Relaxed point defects in CaSiP2 (P41212)

Each is one defect in a periodic cell, named by the atoms that it adds and removes. Nearby atoms may have rearranged, and its site needn't be the most stable one. Unless it was free, the lattice is the bulk crystal's, which may come from another functional.

As in place of one Si atom (AsCa32P64Si31, charge -1), loosely relaxed in r2SCAN:
128
Lattice="7.1848 7.1848 0 -7.1848 7.1848 0 0 0 26.2402" pbc="T T T"
P 6.309 6.322 0.019
P 2.6 9.833 0.02
P -0.883 6.346 0.067
P -4.58 6.348 0.233
P 2.607 6.352 0.225
Si -0.949 4.416 1.198
Si -0.943 11.585 1.17
Si 2.666 4.422 1.326
Si 2.68 11.609 1.343
Ca -2.702 8.3 1.656
Ca 4.487 8.277 1.664
Ca 0.86 1.095 1.792
Ca 0.853 8.278 1.787
P -2.679 4.048 2.618
P 0.819 4.108 2.582
P -2.678 11.251 2.591
P 0.814 11.281 2.569
P -4.456 7.689 3.999
P -0.962 7.656 3.985
P 2.727 7.687 3.999
P 6.225 7.655 3.985
Ca -4.5 4.684 4.758
Ca 2.688 4.686 4.754
Ca -0.94 4.701 4.889
Ca -0.941 11.883 4.88
Si -6.306 8.008 5.243
Si 0.877 8.007 5.242
Si -2.7 7.998 5.392
Si 4.483 7.998 5.39
P 0.945 2.759 6.346
P 0.945 9.944 6.344
P -2.767 9.927 6.544
P 4.418 9.924 6.546
P -6.223 6.228 6.575
P 0.962 6.23 6.577
P -2.806 6.242 6.793
P 4.38 6.242 6.79
Si -0.839 2.673 7.714
Si -0.838 9.857 7.713
Si -0.848 6.299 7.868
Si -0.848 13.484 7.867
Ca -4.726 8.114 8.271
Ca 2.459 8.114 8.269
Ca 2.476 4.481 8.377
Ca 2.475 11.665 8.377
P -0.498 0.944 9.128
P -0.535 4.44 9.092
P -0.498 8.128 9.13
P -0.536 11.624 9.09
P -4.066 9.843 10.541
P 3.112 9.843 10.541
P -4.103 6.342 10.579
P 3.083 6.348 10.578
Ca -1.089 6.308 11.317
Ca 6.101 6.311 11.315
Ca -1.11 2.673 11.417
Ca -1.101 9.857 11.419
Si -4.409 4.486 11.812
Si 2.778 4.49 11.808
Si -4.399 8.11 11.958
Si 2.783 8.112 11.961
P 0.822 4.544 12.877
P 0.825 11.727 12.89
P -2.595 4.555 13.101
P -6.33 8.035 13.115
P 0.86 8.039 13.131
P -2.589 11.746 13.092
P -2.608 8.022 13.32
P 4.571 8.027 13.322
Si 0.933 2.777 14.267
Si 0.936 9.966 14.285
Si -2.676 2.775 14.436
Si -2.671 9.962 14.42
Ca -4.484 6.083 14.804
Ca 2.702 6.079 14.807
Ca -0.853 6.087 14.938
Ca -0.857 13.286 14.938
P -0.815 3.082 15.666
P 2.674 3.114 15.667
P -0.818 10.274 15.671
P 2.671 10.306 15.696
P -2.707 6.623 17.121
P -6.2 6.692 17.101
P 0.974 6.703 17.09
P 4.484 6.752 17.094
Ca -2.654 9.593 17.845
Ca 4.507 9.677 17.895
Ca 0.968 2.48 18.015
Ca 0.958 9.624 18.057
Si -0.848 6.331 18.38
Si 6.319 6.348 18.351
Si -4.465 6.344 18.518
Si 2.737 6.319 18.479
P 2.94 4.301 19.375
P -0.926 4.385 19.447
P -0.91 11.589 19.449
P -4.386 4.407 19.648
P -0.951 8.122 19.688
P 6.229 8.124 19.685
P -4.392 8.105 19.926
P 2.763 8.024 19.979
Si 0.871 11.686 20.822
As 0.971 4.513 20.881
Si 0.834 0.854 21.004
Si 0.788 8.031 21.093
Ca 4.774 6.222 21.364
Ca -2.495 6.258 21.392
Ca -2.491 2.678 21.49
Ca -2.442 9.867 21.475
P 0.539 9.955 22.207
P 0.527 13.393 22.241
P 0.448 2.623 22.267
P 0.198 6.462 22.503
P -3.102 4.523 23.69
P 4.019 4.537 23.654
P -3.181 8.034 23.734
P 4.111 8.031 23.723
Ca -6.125 8.046 24.444
Ca 1.032 4.544 24.505
Ca 1.127 8.132 24.465
Ca 1.115 11.697 24.516
Si -2.816 9.895 24.926
Si 4.408 9.886 24.956
Si -2.793 6.268 25.097
Si 4.381 6.257 25.083
P -0.848 9.839 26.004
P -0.83 2.654 26.051
P 2.572 2.652 26.235

As in place of one Si atom (AsCa32P64Si31, atomic moments summing to 0.4 μB), relaxed in r2SCAN:
128
Lattice="7.1848 7.1848 0 -7.1848 7.1848 0 0 0 26.2402" pbc="T T T"
P -0.861 6.327 0.025
P 2.61 9.796 -0.002
P -0.855 13.501 0.028
P -4.572 6.339 0.223
P 2.627 6.339 0.223
Si -0.924 4.397 1.173
Si -0.925 11.57 1.173
Si 2.683 4.396 1.319
Si 2.684 11.584 1.322
Ca -2.69 8.274 1.676
Ca 4.502 8.273 1.677
Ca 0.868 1.077 1.801
Ca 0.867 8.257 1.795
P -2.663 4.049 2.583
P 0.831 4.09 2.567
P -2.666 11.228 2.58
P 0.832 11.262 2.566
P -0.955 7.647 3.984
P 6.231 7.646 3.985
P -4.451 7.682 4
P 2.734 7.683 3.998
Ca -4.488 4.677 4.76
Ca 2.697 4.68 4.759
Ca -0.933 4.693 4.887
Ca -0.932 11.876 4.885
Si -6.301 8 5.244
Si 0.883 8 5.243
Si -2.695 7.991 5.393
Si 4.489 7.991 5.392
P 0.95 2.753 6.343
P 0.949 9.938 6.343
P -2.763 9.92 6.541
P 4.422 9.92 6.541
P -6.218 6.221 6.575
P 0.967 6.221 6.576
P -2.802 6.235 6.792
P 4.383 6.235 6.791
Si -0.835 2.665 7.711
Si -0.835 9.851 7.711
Si -0.845 6.293 7.866
Si -0.845 13.478 7.866
Ca -4.724 8.107 8.269
Ca 2.46 8.107 8.269
Ca 2.478 4.474 8.375
Ca 2.477 11.659 8.375
P -0.497 0.938 9.129
P -0.536 4.433 9.089
P -0.498 8.123 9.129
P -0.537 11.618 9.089
P 3.108 9.838 10.548
P -4.116 6.34 10.59
P 3.07 6.341 10.59
P -4.079 9.837 10.55
Ca -1.101 6.301 11.299
Ca 6.085 6.301 11.302
Ca -1.117 2.667 11.41
Ca -1.118 9.853 11.41
Si -4.419 4.481 11.814
Si 2.767 4.482 11.815
Si -4.411 8.109 11.969
Si 2.776 8.11 11.966
P 0.811 4.541 12.89
P 0.811 11.728 12.891
P 0.851 0.852 13.145
P -2.604 4.554 13.103
P 0.851 8.038 13.137
P -2.604 11.74 13.105
P -2.622 8.022 13.334
P 4.562 8.021 13.335
Si 0.922 2.784 14.286
Si 0.922 9.967 14.281
Si -2.685 2.774 14.435
Si -2.687 9.959 14.434
Ca -4.5 6.087 14.792
Ca 2.689 6.088 14.791
Ca -0.866 6.091 14.91
Ca -0.868 13.284 14.928
P -0.832 3.086 15.681
P 2.661 3.13 15.696
P -0.831 10.276 15.674
P 2.661 10.314 15.693
P -6.225 6.729 17.133
P -2.732 6.672 17.107
P 0.958 6.719 17.087
P 4.467 6.701 17.135
Ca -2.681 9.71 17.861
Ca 4.481 9.726 17.876
Ca 0.935 2.495 18.012
Ca 0.935 9.673 18.001
Si -0.879 6.369 18.349
Si 6.309 6.351 18.389
Si -4.472 6.364 18.518
Si 2.692 6.37 18.503
P -0.951 4.438 19.448
P -0.951 11.583 19.444
P 2.745 4.442 19.661
P -4.44 4.453 19.693
P -0.956 8.147 19.685
P 6.189 8.134 19.723
P -4.28 8.141 19.876
P 2.803 8.14 19.878
Si 0.817 4.551 20.827
Si 0.804 11.661 20.852
Si 0.857 8.073 20.992
As 0.885 0.889 21.068
Ca 4.646 6.236 21.385
Ca -2.4 6.251 21.406
Ca -2.531 2.721 21.498
Ca -2.405 9.895 21.52
P 0.421 2.889 22.245
P 0.533 6.258 22.247
P 0.563 9.909 22.223
P 0.333 13.257 22.315
P -3.123 4.527 23.68
P 4.049 4.517 23.681
P -3.104 8.017 23.705
P 4.138 8.021 23.71
Ca -6.129 8.056 24.395
Ca 1.112 8.065 24.41
Ca 1.115 4.533 24.564
Ca 1.121 11.666 24.569
Si -2.785 9.873 24.938
Si 4.417 9.881 24.94
Si 4.41 6.249 25.09
Si -2.789 6.255 25.094
P -0.815 2.638 26.018
P -0.828 9.81 26.016
P 2.59 2.612 26.23

As in place of one Si atom (AsCa64P128Si63, charge +1), relaxed in r2SCAN:
256
Lattice="14.3696 0 0 0 14.3696 0 0 0 26.2402" pbc="T T T"
P 2.621 2.621 0.006
P 9.808 2.622 -0.001
P 6.339 6.337 0
P 13.524 6.34 0.006
P 2.628 9.801 0.008
P 9.809 9.808 -0.002
P 13.524 13.518 0.001
P 2.642 6.365 0.228
P 9.824 6.363 0.22
P 2.637 13.545 0.225
P 9.824 13.547 0.216
Si 6.266 4.41 1.161
Si 13.451 4.415 1.168
Si 6.266 11.598 1.16
Si 13.453 11.593 1.167
Si 2.7 4.418 1.319
Si 9.883 4.418 1.311
Si 2.699 11.6 1.319
Si 9.883 11.603 1.311
Ca 4.513 1.109 1.695
Ca 11.695 1.109 1.693
Ca 4.515 8.296 1.699
Ca 11.695 8.297 1.697
Ca 0.879 1.107 1.834
Ca 8.063 1.101 1.818
Ca 0.877 8.287 1.825
Ca 8.064 8.288 1.817
P 8.027 4.107 2.545
P 8.027 11.297 2.545
P 0.843 4.112 2.552
P 4.532 4.066 2.576
P 11.715 4.066 2.574
P 0.843 11.292 2.553
P 4.532 11.256 2.576
P 11.714 11.257 2.574
P 2.737 0.516 4.016
P 6.235 0.479 3.989
P 9.921 0.517 4.013
P 13.418 0.478 3.99
P 2.737 7.701 4.014
P 6.236 7.663 3.989
P 9.921 7.702 4.013
P 13.419 7.664 3.99
Ca 2.704 4.694 4.759
Ca 9.887 4.693 4.756
Ca 2.703 11.877 4.759
Ca 9.887 11.878 4.756
Ca 6.255 4.705 4.875
Ca 13.437 4.705 4.876
Ca 6.254 11.889 4.875
Ca 13.438 11.888 4.876
Si 0.882 0.828 5.253
Si 8.067 0.829 5.251
Si 0.883 8.013 5.252
Si 8.068 8.013 5.251
Si 4.498 0.822 5.4
Si 11.681 0.822 5.4
Si 4.498 8.007 5.399
Si 11.682 8.007 5.399
P 0.941 2.774 6.341
P 8.126 2.774 6.34
P 0.941 9.958 6.341
P 8.125 9.958 6.341
P 4.425 2.749 6.558
P 11.61 2.749 6.557
P 0.957 6.217 6.563
P 8.142 6.218 6.562
P 4.425 9.933 6.558
P 11.61 9.933 6.558
P 0.956 13.401 6.562
P 8.142 13.402 6.562
P 4.398 6.236 6.78
P 11.582 6.236 6.78
P 4.398 13.42 6.78
P 11.582 13.42 6.78
Si 6.35 2.678 7.719
Si 13.535 2.678 7.719
Si 6.35 9.861 7.719
Si 13.535 9.861 7.719
Si 6.343 6.295 7.869
Si 13.527 6.294 7.87
Si 6.343 13.478 7.869
Si 13.527 13.479 7.87
Ca 9.652 0.924 8.25
Ca 2.467 0.924 8.25
Ca 2.467 8.109 8.251
Ca 9.652 8.109 8.251
Ca 2.479 4.476 8.368
Ca 9.663 4.477 8.367
Ca 2.478 11.659 8.368
Ca 9.663 11.659 8.367
P 6.692 0.942 9.13
P 13.877 0.942 9.131
P 6.653 4.439 9.104
P 13.838 4.439 9.104
P 6.692 8.127 9.132
P 13.877 8.127 9.132
P 6.653 11.622 9.104
P 13.838 11.623 9.104
P 3.097 2.651 10.547
P 10.285 2.652 10.545
P 3.098 9.837 10.549
P 10.286 9.838 10.548
P 3.058 6.341 10.574
P 10.244 6.341 10.574
P 3.058 13.522 10.573
P 10.245 13.521 10.572
Ca 6.065 6.302 11.298
Ca 13.251 6.302 11.298
Ca 6.066 13.484 11.296
Ca 13.252 13.484 11.296
Ca 6.056 2.669 11.419
Ca 13.242 2.669 11.42
Ca 6.058 9.853 11.427
Ca 13.244 9.854 11.427
Si 2.749 4.484 11.806
Si 9.934 4.484 11.804
Si 2.749 11.668 11.809
Si 9.935 11.669 11.809
Si 2.757 0.914 11.956
Si 9.942 0.915 11.952
Si 2.757 8.102 11.96
Si 9.942 8.103 11.959
P 0.804 4.544 12.896
P 7.988 4.545 12.892
P 0.805 11.728 12.903
P 7.99 11.727 12.901
P 0.833 0.844 13.121
P 8.016 0.843 13.114
P 4.547 4.561 13.116
P 11.732 4.561 13.115
P 0.833 8.031 13.125
P 8.017 8.031 13.123
P 4.546 11.745 13.119
P 11.733 11.747 13.12
P 4.532 0.818 13.335
P 11.716 0.818 13.334
P 4.531 8.006 13.341
P 11.718 8.006 13.337
Si 0.903 2.773 14.272
Si 8.086 2.772 14.266
Si 0.904 9.957 14.285
Si 8.089 9.957 14.283
Si 4.473 2.763 14.421
Si 11.656 2.763 14.42
Si 4.472 9.95 14.432
Si 11.659 9.95 14.429
Ca 2.658 6.078 14.795
Ca 9.842 6.078 14.792
Ca 2.66 13.262 14.796
Ca 9.842 13.263 14.795
Ca 6.292 6.089 14.912
Ca 13.478 6.089 14.909
Ca 6.295 13.268 14.904
Ca 13.48 13.275 14.909
P 2.64 3.114 15.684
P 6.33 3.076 15.656
P 9.82 3.113 15.679
P 13.51 3.076 15.658
P 2.641 10.302 15.699
P 6.326 10.261 15.67
P 9.829 10.302 15.695
P 13.512 10.263 15.671
P 4.428 6.644 17.139
P 0.933 6.685 17.107
P 8.117 6.703 17.101
P 11.616 6.651 17.128
P 0.939 13.904 17.124
P 4.43 13.882 17.137
P 8.11 13.889 17.093
P 11.625 13.901 17.14
Ca 4.487 2.551 17.844
Ca 11.635 2.56 17.842
Ca 11.65 9.649 17.864
Ca 4.469 9.653 17.868
Ca 0.909 2.503 17.956
Ca 8.095 2.485 17.974
Ca 0.913 9.635 17.98
Ca 8.098 9.658 17.982
Si 13.469 6.349 18.367
Si 6.289 6.357 18.371
Si 6.286 13.536 18.365
Si 13.471 13.505 18.358
Si 2.666 6.351 18.524
Si 9.853 6.368 18.512
Si 2.679 13.516 18.508
Si 9.847 13.544 18.498
P 13.402 11.573 19.45
P 6.231 4.413 19.463
P 13.403 4.404 19.461
P 6.223 11.593 19.457
P 13.335 0.938 19.667
P 6.205 0.971 19.665
P 2.739 4.418 19.688
P 9.921 4.442 19.672
P 13.392 8.139 19.688
P 6.211 8.151 19.683
P 2.735 11.62 19.701
P 9.924 11.616 19.657
P 2.848 0.924 19.9
P 9.938 0.959 19.86
P 2.766 8.12 19.909
P 9.953 8.133 19.899
Si 0.808 4.52 20.829
Si 8.003 4.514 20.842
Si 0.798 11.655 20.831
Si 8.004 11.689 20.829
As 0.829 0.878 20.987
Si 8.006 0.898 20.982
Si 0.819 8.064 20.996
Si 8.009 8.076 20.99
Ca 4.705 6.261 21.379
Ca 11.876 6.256 21.376
Ca 4.761 13.432 21.398
Ca 11.784 13.43 21.364
Ca 4.744 2.719 21.51
Ca 11.787 2.711 21.485
Ca 4.691 9.885 21.494
Ca 11.86 9.882 21.491
P 7.727 2.748 22.226
P 0.426 2.769 22.242
P 0.498 9.92 22.241
P 7.705 9.934 22.223
P 7.696 13.43 22.244
P 0.465 6.229 22.269
P 7.664 6.245 22.256
P 0.37 13.377 22.272
P 4.086 0.844 23.69
P 11.302 0.843 23.694
P 4.066 4.53 23.669
P 11.264 4.531 23.67
P 4.104 8.026 23.698
P 11.298 8.025 23.696
P 4.067 11.714 23.669
P 11.27 11.711 23.669
Ca 8.288 0.879 24.445
Ca 8.286 8.067 24.439
Ca 1.078 0.869 24.487
Ca 1.096 8.061 24.453
Ca 1.13 4.531 24.597
Ca 8.297 4.517 24.562
Ca 1.13 11.678 24.59
Ca 8.297 11.697 24.557
Si 4.415 2.697 24.931
Si 11.605 2.698 24.931
Si 4.421 9.881 24.933
Si 11.609 9.878 24.932
Si 4.413 6.265 25.084
Si 11.599 6.267 25.084
Si 4.407 13.452 25.08
Si 11.598 13.45 25.08
P 6.363 2.638 26.017
P 13.551 2.646 26.02
P 6.367 9.826 26.018
P 13.552 9.822 26.025
P 6.335 13.524 26.236
